Relaxed structures: amorphous In43Sn30Ge16Ga11 oxide

A learned potential made each cell by melting and quenching, and DFT then relaxed it at 0 K.

A cell of the glass, with its volume free (Ga4Ge6In16O64Sn11), relaxed in r2SCAN+rVV10:
101
Lattice="10.862 0 0 0 10.862 0 0 0 10.862" pbc="T T T"
O 5.424 4.227 0.049
O 0.176 3.279 0.199
O 8.424 3.414 0.192
O 3.255 9.228 0.343
In 5.212 10.161 0.284
O 3.46 1.054 0.493
Ga 8.111 5.208 0.514
O 2.035 6.239 0.564
O 10.233 8.611 0.574
O 6.731 8.572 0.798
O 9.934 5.645 0.866
Ge 8.484 9.05 1.002
In 4.085 2.945 1.241
In 7.656 1.715 1.263
In 5.164 5.969 1.359
O 0.83 10.819 1.406
O 8.682 10.686 1.642
O 7.1 5.856 1.836
Sn 2.762 10.496 1.834
Sn 10.248 4.031 2.072
O 5.934 2.498 2.154
O 3.67 4.745 2.214
O 4.726 10.397 2.399
O 8.766 7.972 2.471
O 9.336 2.287 2.587
Sn 2.255 6.217 2.59
O 4.035 7.333 2.602
O 0.981 7.734 2.833
In 10.296 0.436 2.984
O 1.064 4.571 3.066
O 3.1 2.326 3.343
O 8.978 4.794 3.421
Ge 10.269 8.089 3.441
O 2.249 10.374 3.734
In 7.725 6.498 3.789
In 5.291 2.259 4.039
O 6.804 0.382 4.128
O 5.733 5.563 4.126
O 6.238 8.056 4.169
O 10.14 9.657 4.243
O 0.624 1.548 4.28
Sn 5.256 9.871 4.274
Ge 4.634 7.033 4.351
Ge 2.401 1.101 4.491
O 2.905 6.126 4.604
In 2.321 3.97 4.823
O 9.616 7.16 4.811
In 8.69 3.488 4.953
O 4.185 0.708 5.076
O 3.936 8.55 5.133
O 6.76 2.936 5.334
O 9.174 1.471 5.604
O 4.273 3.544 5.563
O 10.512 3.661 5.916
Sn 7.615 0.316 5.968
Sn 5.85 4.687 5.993
O 7.789 5.358 6.031
O 2.167 2.046 6.074
O 4.738 6.494 6.325
O 5.863 10.083 6.257
Sn 0.166 1.696 6.42
In 9.988 8.559 6.37
O 1.631 5.07 6.564
Sn 2.703 6.725 6.741
O 1.172 8.079 6.691
O 0.428 10.594 6.737
In 4.742 1.215 7.095
O 8.54 9.841 7.126
In 5.316 8.43 7.259
Sn 10.766 4.811 7.547
O 6.818 1.248 7.574
O 9.655 6.653 7.715
Sn 1.778 9.699 7.918
O 6.185 4.657 8.003
Ga 7.864 5.763 7.953
O 3.356 8.3 7.996
O 3.281 0.148 8.086
O 6.888 7.392 8.053
O 4.103 2.639 8.418
O 0.359 2.726 8.366
O 9.078 4.152 8.551
O 3.249 5.804 8.635
In 7.685 10.856 9.055
Sn 4.563 4.41 9.166
O 0.599 5.587 9.25
O 5.818 9.397 9.212
O 1.053 0.156 9.41
In 2.458 1.686 9.431
O 1.073 8.448 9.492
Ge 9.719 2.876 9.729
O 9.247 1.211 9.787
Ge 6.75 7.886 9.834
In 10.155 7.115 9.893
O 8.377 8.977 9.901
O 7.977 6.38 9.957
In 3.064 7.487 10.016
O 5.164 6.97 10.318
O 2.819 3.572 10.393
Ga 1.398 4.688 10.6
O 6.553 0.753 10.677
Ga 0.487 9.882 10.7

A cell of the glass, with its volume free (Ga4Ge6In16O64Sn11), relaxed in r2SCAN+rVV10:
101
Lattice="10.8514 0 0 0 10.8514 0 0 0 10.8514" pbc="T T T"
O 2.107 7.059 0.03
O 6.892 0.091 0.063
O 0.873 4.6 0.112
O 1.408 0.488 0.221
O 3.643 9.81 0.252
Ga 3.219 0.803 0.478
In 1.101 8.976 0.469
O 5.559 5.126 0.564
O 3.17 2.988 0.697
O 9.969 9.886 0.794
O 9.736 2.683 0.948
Sn 8.699 7.088 0.864
O 5.083 7.698 0.851
O 10.619 7.257 1.137
O 6.752 2.657 1.312
O 8.491 5.157 1.443
Ga 1.244 6.126 1.386
In 10.497 0.927 1.733
O 3.039 5.42 1.783
Sn 6.57 0.834 2.051
O 5.815 9.875 2.065
O 3.702 0.705 2.299
O 7.719 7.912 2.35
O 1.991 8.322 2.323
In 6.541 4.607 2.379
In 3.903 9.179 2.424
Ge 3.122 3.777 2.509
O 8.455 0.293 2.66
In 9.773 3.953 2.679
O 1.861 2.609 2.895
O 4.781 3.425 3.011
O 0.587 5.175 2.96
O 0.917 0.043 3.129
Ga 8.539 9.362 3.13
Ge 2.385 0.96 3.495
O 10.234 2.19 3.57
O 7.97 3.985 3.85
O 5.771 5.989 3.862
O 6.458 1.445 4.007
O 9.982 8.698 4.016
O 4.712 8.155 4.184
In 1.151 8.905 4.185
O 2.928 4.576 4.292
O 2.917 10.052 4.267
In 8.48 1.801 4.473
Ge 6.474 7.66 4.528
Sn 3.929 6.318 4.643
O 7.304 9.281 4.613
Ge 1.178 5.246 4.665
O 1.994 6.859 4.782
O 3.129 1.577 5.038
In 5.05 2.601 4.976
O 7.912 6.699 4.986
O 10.373 5.725 5.316
Ga 7.875 4.848 5.53
In 9.626 7.701 5.807
O 8.712 0.367 5.981
O 6.24 4.123 5.992
O 1.17 4.068 6.087
In 3.637 10.395 6.118
O 9.017 3.204 6.174
O 0.622 8.557 6.349
O 5.543 0.331 6.365
O 6.07 8.139 6.421
O 4.275 6.08 6.623
Sn 7.192 9.999 6.635
In 2.169 2.381 6.834
O 3.351 8.498 6.852
O 0.449 1.219 6.994
O 4.187 2.954 6.982
Sn 10.401 4.729 7.155
O 8.566 5.682 7.222
Sn 9.367 1.608 7.51
O 8.543 8.604 7.481
Sn 5.186 4.573 7.666
Ge 4.8 7.738 7.719
O 3.08 0.56 7.824
Sn 1.703 7.783 7.928
O 0.635 6.122 8.107
O 7.458 0.479 8.238
In 5.301 1.258 8.261
O 5.977 6.351 8.519
O 9.884 3.404 8.56
Sn 7.859 7.038 8.563
O 5.582 9.14 8.7
O 6.17 3.243 8.799
In 1.182 0.417 8.908
O 3.559 7.255 8.935
O 1.742 2.639 8.984
O 9.954 0.725 9.211
O 1.038 9.166 9.191
O 3.638 4.654 9.529
O 8.936 6.061 9.913
In 8.641 10.304 10.037
O 4.596 1.334 10.188
Ge 2.215 3.748 10.196
O 7.727 8.312 10.254
In 9.646 4.153 10.438
In 5.346 3.203 10.724
Sn 3.973 6.337 10.806
Sn 5.607 9.372 10.75

A cell of the glass, with its volume free (Ga4Ge6In16O64Sn11), relaxed in r2SCAN+rVV10:
101
Lattice="10.7633 0 0 0 10.7633 0 0 0 10.7633" pbc="T T T"
O 1.26 2.514 0.132
O 5.072 9.478 0.277
O 1.092 10.6 0.329
O 8.899 6.209 0.609
O 0.752 5.326 0.681
O 3.71 4.802 0.843
O 5.771 6.946 0.801
Ge 5.46 5.194 1.055
In 7.879 7.919 1.218
O 2.8 7.528 1.25
Ge 0.527 1.366 1.397
Sn 9.707 4.525 1.385
In 0.924 8.62 1.412
In 5.338 0.479 1.492
O 9.762 0.397 1.728
O 4.071 2.255 1.718
O 7.975 3.406 1.763
Sn 4.584 8.29 1.85
Sn 2.257 5.683 2.003
O 10.51 2.87 2.17
O 9.621 8.599 2.31
O 3.733 10.033 2.304
O 6.543 9.257 2.36
O 5.73 4.878 2.73
O 1.776 1.306 2.816
O 0.823 6.891 2.927
O 1.895 3.943 3.027
O 6.485 1.196 3.119
Ge 3.033 2.591 3.105
O 0.851 9.76 3.151
Ga 7.965 2.264 3.271
O 7.855 7.158 3.269
O 9.585 5.151 3.376
Ga 9.794 7.124 3.528
Sn 9.77 10.359 3.619
O 5.159 7.645 3.683
Ga 2.511 10.223 3.668
O 3.1 6.107 3.803
In 7.403 5.239 3.878
Ge 6.716 8.533 4.042
O 9.453 1.582 4.2
In 0.092 3.39 4.252
O 4.046 2.944 4.491
O 8.249 9.434 4.578
O 7.427 3.413 4.747
Ga 1.669 7.025 4.674
O 3.573 0.388 4.795
O 2.495 8.662 4.824
In 5.45 1.331 4.928
In 4.643 6.149 5.132
O 10.546 7.473 5.264
O 6.75 6.674 5.421
O 5.887 9.576 5.362
O 1.393 2.405 5.638
O 10.494 10.281 5.665
O 1.434 5.406 5.765
O 7.289 1.287 6.004
O 9.707 4.268 5.986
In 3.879 9.567 6.167
In 7.576 10.154 6.547
In 3.232 3.024 6.571
O 4.547 4.669 6.597
Sn 8.094 3.002 6.714
O 4.037 7.496 6.664
Sn 0.653 0.9 6.792
O 4.573 1.423 6.911
Ge 0.144 5.213 6.923
Sn 10.676 8.634 6.965
In 7.802 6.709 7.203
O 2.165 10.257 7.153
O 8.654 8.633 7.343
O 9.807 2.082 7.458
O 7.237 4.72 7.524
O 9.831 6.413 7.762
O 1.361 7.431 7.851
O 6.07 10.212 8.144
Ge 3.106 7.307 8.154
O 1.606 1.815 8.347
O 10.734 10.181 8.33
O 7.156 2.357 8.437
O 0.742 4.528 8.449
Sn 5.373 4.987 8.479
O 6.236 6.972 8.59
Sn 5.42 1.351 8.745
O 4.343 3.246 8.832
O 3.621 5.906 9.026
O 3.678 8.78 8.967
Sn 0.011 2.738 9.223
In 2.235 10.481 9.262
Sn 5.875 8.728 9.458
In 10.471 6.251 9.822
O 3.801 0.894 9.908
O 9.46 4.042 10.104
O 9.533 1.431 10.174
O 7.812 9.01 10.216
In 9.658 10.111 10.183
O 6.208 4.468 10.39
O 10.737 8.239 10.367
In 7.755 2.738 10.457
O 6.296 1.314 10.639
In 3.295 2.867 10.599

A cell of the glass, with its volume free (Ga4Ge6In16O64Sn11), relaxed in r2SCAN+rVV10:
101
Lattice="10.8391 0 0 0 10.8391 0 0 0 10.8391" pbc="T T T"
Sn 9.866 7.214 0.089
In 1.441 1.485 0.39
O 9.799 5.237 0.402
In 5.804 9.096 0.436
O 1.583 5.958 0.553
O 7.55 2.661 0.688
Ge 9.373 10.562 0.678
O 3.792 8.139 0.832
O 0.312 3.132 1.143
In 7.816 4.866 1.233
O 8.138 7.102 1.283
O 4.874 10.762 1.345
O 7.868 0.064 1.476
O 10.82 10.229 1.593
In 5.946 1.685 1.714
Sn 3.103 9.847 1.717
O 4.277 2.915 1.77
Sn 4.239 4.813 1.793
O 10.695 7.586 1.889
O 2.361 0.819 2.185
Ga 1.395 6.548 2.349
O 6.162 8.657 2.434
O 5.952 5.585 2.461
Ge 7.748 8.102 2.684
O 1.974 8.432 2.853
Sn 10.48 3.518 2.97
O 8.685 4.499 3.037
O 2.908 5.619 2.984
Ge 0.078 9.085 3.002
O 8.976 9.26 3.209
O 6.857 2.093 3.503
O 0.369 5.41 3.578
In 8.188 0.439 3.738
O 1.44 2.9 3.742
O 9.469 2.172 4.005
O 0.636 10.515 4.021
Sn 2.159 1.077 4.137
O 7.657 7.028 4.145
O 3.497 10.106 4.136
Ge 6.071 6.109 4.178
Ga 7.946 3.407 4.534
O 0.043 8.1 4.542
In 2.023 4.603 4.799
O 4.721 7.013 4.798
O 4.097 1.58 4.851
In 9.646 6.466 4.862
O 6.455 10.513 4.912
O 6.487 4.655 5.045
In 2.82 8.336 5.088
Ge 4.787 10.773 5.326
O 3.963 4.285 5.385
O 9.253 4.596 5.573
O 9.03 10.83 5.675
O 2.235 6.465 5.898
In 0.009 9.977 5.936
O 1.516 0.935 6.049
O 7.213 2.512 6.105
Sn 5.241 2.971 6.108
O 1.107 3.775 6.523
O 4.323 9.432 6.479
In 4.232 5.918 6.67
In 7.368 0.498 6.774
O 9.893 7.393 6.883
O 1.523 8.86 6.852
O 5.261 0.998 6.982
Ge 1.557 2.194 7.308
O 5.896 6.967 7.287
In 9.907 4.109 7.438
O 3.294 2.714 7.635
In 1.01 6.747 7.65
O 7.297 9.375 7.634
O 5.3 4.318 7.844
O 10.675 2.223 7.986
Sn 5.361 8.723 8.147
O 10.267 10.122 8.129
Sn 8.955 8.567 8.256
O 8.092 4.159 8.444
O 2.942 5.762 8.491
O 1.988 0.855 8.619
O 7.896 1.258 8.748
In 4.096 0.885 8.768
Ga 9.705 0.95 8.799
O 0.227 5.149 8.819
In 6.881 5.936 8.826
O 3.384 8.348 8.797
In 1.628 9.645 8.867
Sn 3.748 3.979 9.226
O 8.744 6.894 9.25
O 5.334 10.272 9.432
Sn 7.055 2.943 9.629
O 0.81 7.792 9.64
O 5.064 2.444 9.804
O 6.064 7.716 9.788
O 2.062 3.269 10.133
Sn 2.915 7.018 10.23
O 9.134 9.157 10.415
O 10.204 0.969 10.548
O 6.523 4.777 10.474
Ga 0.59 4.485 10.585
O 4.071 5.383 10.737
O 2.253 10.405 10.771

A cell of the glass, with its volume free (Ga4Ge6In16O64Sn11), relaxed in r2SCAN+rVV10:
101
Lattice="10.8851 0 0 0 10.8851 0 0 0 10.8851" pbc="T T T"
In 9.166 1.586 0.202
O 4.722 0.239 0.261
O 2.609 2.809 0.337
O 5.419 2.765 0.446
O 5.923 7.376 0.418
Ge 7.641 7.786 0.523
O 1.524 10.615 0.459
O 0.584 7.798 0.661
Ge 5.495 4.514 0.753
O 8.632 6.346 0.874
O 3.277 8.171 1.006
O 0.2 1.964 1.079
Ge 8.585 4.435 1.215
O 9.698 10.629 1.207
Sn 3.862 1.676 1.352
O 8.239 2.684 1.612
O 4.298 5.245 1.746
O 6.891 4.721 1.907
O 7.528 8.707 1.991
O 10.086 4.62 2.133
Ga 1.81 8.282 2.135
In 10.251 6.704 2.192
In 0.981 3.466 2.255
In 4.651 7.213 2.301
In 0.76 0.28 2.514
O 2.372 1.576 2.781
O 4.88 2.084 2.94
O 1.356 6.66 2.921
Sn 8.657 10.067 2.859
In 6.739 2.752 3.106
O 10.291 8.699 3.054
O 2.105 9.64 3.322
O 7.64 0.821 3.475
O 5.236 8.92 3.468
O 2.285 4.187 3.642
O 10.111 0.141 3.957
O 10.852 2.634 4.08
O 9.438 6.498 4.09
O 3.739 6.859 4.341
O 8.167 3.451 4.432
In 3.472 2.573 4.455
Sn 1.957 5.901 4.701
O 6.562 6.638 4.683
Ge 6.405 8.408 4.706
O 8.02 9.103 4.651
Sn 9.057 1.667 4.766
In 3.612 9.694 4.817
O 5.366 3.47 5.077
Sn 9.929 8.208 5.055
O 4.198 0.755 5.339
In 8.286 5.352 5.272
Ge 0.506 3.011 5.732
In 5.023 5.573 5.656
O 0.325 4.795 5.765
O 0.851 7.383 5.826
O 2.038 2.269 6.038
O 3.049 4.847 6.052
O 5.404 8.919 6.082
O 7.65 1.272 6.277
O 10.262 9.686 6.361
O 10.105 2.059 6.53
O 9.096 6.952 6.607
O 2.493 9.91 6.633
O 7.012 4.626 6.738
Sn 6.2 2.657 6.782
In 3.335 1.008 7.23
Ga 10.83 6.163 7.171
Sn 0.905 9.213 7.58
O 4.677 5.984 7.668
O 7.793 9.504 7.682
Ga 5.961 9.676 7.7
In 8.964 0.462 7.835
O 4.321 2.964 7.76
O 5.412 0.539 7.943
Sn 3.123 4.635 8.088
O 9.854 4.823 8.142
O 1.565 6.008 8.112
Ga 8.64 7.968 8.297
O 10.551 7.756 8.538
O 7.046 2.759 8.591
O 1.574 3.415 8.757
In 7.729 4.73 8.751
O 7.28 6.804 8.811
O 10.767 10.571 8.82
O 2.683 0.547 9.107
O 4.968 8.804 9.052
O 1.984 8.593 9.258
Ge 10.786 4.035 9.424
Sn 5.269 6.829 9.379
O 10.463 2.23 9.467
O 7.983 0.563 9.77
In 6.039 1.375 9.796
O 3.438 5.912 9.921
O 5.961 4.995 10.034
Sn 1.599 6.746 10.005
Sn 1.392 1.585 10.179
O 8.637 8.599 10.216
In 3.399 9.724 10.324
O 8.949 4.036 10.394
In 10.575 9.448 10.573
O 0.55 5.149 10.662

A cell of the glass, with its volume free (Ga4Ge6In16O64Sn11), relaxed in r2SCAN+rVV10:
101
Lattice="10.9318 0 0 0 10.9318 0 0 0 10.9318" pbc="T T T"
O 4.509 3.205 0.114
O 9.334 10.301 0.115
O 0.06 7.849 0.321
In 7.35 9.878 0.478
In 4.639 1.088 0.612
Sn 2.622 3.662 0.645
O 5.999 8.096 0.575
Ga 9.628 3.67 0.662
O 3.798 9.877 0.742
O 7.724 3.675 1.008
O 0.634 4.09 1.008
In 0.991 6.244 1.181
In 10.76 9.616 1.434
O 2.778 1.803 1.629
O 6.197 5.558 2.03
O 7.833 8.699 2.104
O 10.786 1.011 2.21
Ga 6.52 7.367 2.316
O 3.09 4.54 2.431
O 5.088 10.923 2.529
O 2.154 7.658 2.622
O 1.788 10.225 2.589
Ge 1.552 1.023 2.705
O 9.564 3.547 2.694
Sn 3.619 9.377 2.72
O 5.574 2.731 2.809
O 10.86 6.229 2.947
O 8.17 0.272 3.017
Sn 7.205 4.021 2.964
O 4.836 7.81 3.051
O 10.176 9.048 3.349
Sn 9.488 1.733 3.604
In 3.459 6.188 3.637
Sn 6.278 0.972 3.85
In 3.648 2.827 3.769
Ga 9.98 5.017 4.014
Sn 8.259 9.371 3.973
O 1.899 1.796 4.186
Sn 0.561 7.754 4.194
O 7.687 2.448 4.262
O 7.239 7.628 4.273
O 8.155 5.155 4.358
O 3.709 9.363 4.815
O 6.621 10.204 4.985
O 4.799 1.496 5.055
O 10.928 3.983 5.174
O 3.194 4.289 5.167
O 4.966 6.17 5.187
O 2.079 6.83 5.189
In 5.386 8.236 5.346
O 0.949 9.434 5.291
O 10.109 1.19 5.387
O 10.275 6.632 5.436
In 8.279 6.797 5.958
O 8.924 9.285 5.974
O 5.933 3.844 6.18
Ge 4.481 4.824 6.248
In 1.318 5.243 6.29
Sn 2.514 9.314 6.505
In 10.543 10.488 6.625
Ga 4.762 1.076 6.831
In 10.311 2.811 6.81
O 6.71 7.971 6.935
O 3.047 0.243 6.99
O 8.246 2.522 7.256
Ge 7.122 3.842 7.447
O 3.819 8.115 7.367
Sn 7.468 9.732 7.444
O 1.36 3.499 7.464
O 7.669 5.512 7.549
O 3.562 5.212 7.641
O 6.255 0.381 7.692
O 4.14 2.544 7.719
O 0.929 9.448 7.91
O 0.407 1.168 7.963
O 9.993 4.626 8.004
O 1.287 6.382 8.241
Sn 2.389 1.837 8.259
O 8.93 10.876 8.272
O 9.351 7.396 8.411
Sn 3.244 6.762 8.833
Ge 8.946 5.774 8.968
O 6.648 3.471 9.106
In 7.579 1.551 9.185
In 0.241 8.011 9.199
In 0.734 4.493 9.322
O 7.006 9.013 9.348
O 5.047 6.371 9.626
O 3.402 0.507 9.656
In 10.464 0.626 9.814
O 2.469 8.334 9.843
Ge 6.384 7.476 9.923
O 1.725 2.721 9.974
O 7.533 6.126 10.136
O 9.426 2.348 10.227
O 9.929 5.254 10.447
Ge 2.669 9.998 10.351
O 2.387 5.524 10.532
O 6.545 0.736 10.819
O 1.051 10.52 10.797
In 6.107 4.547 10.88
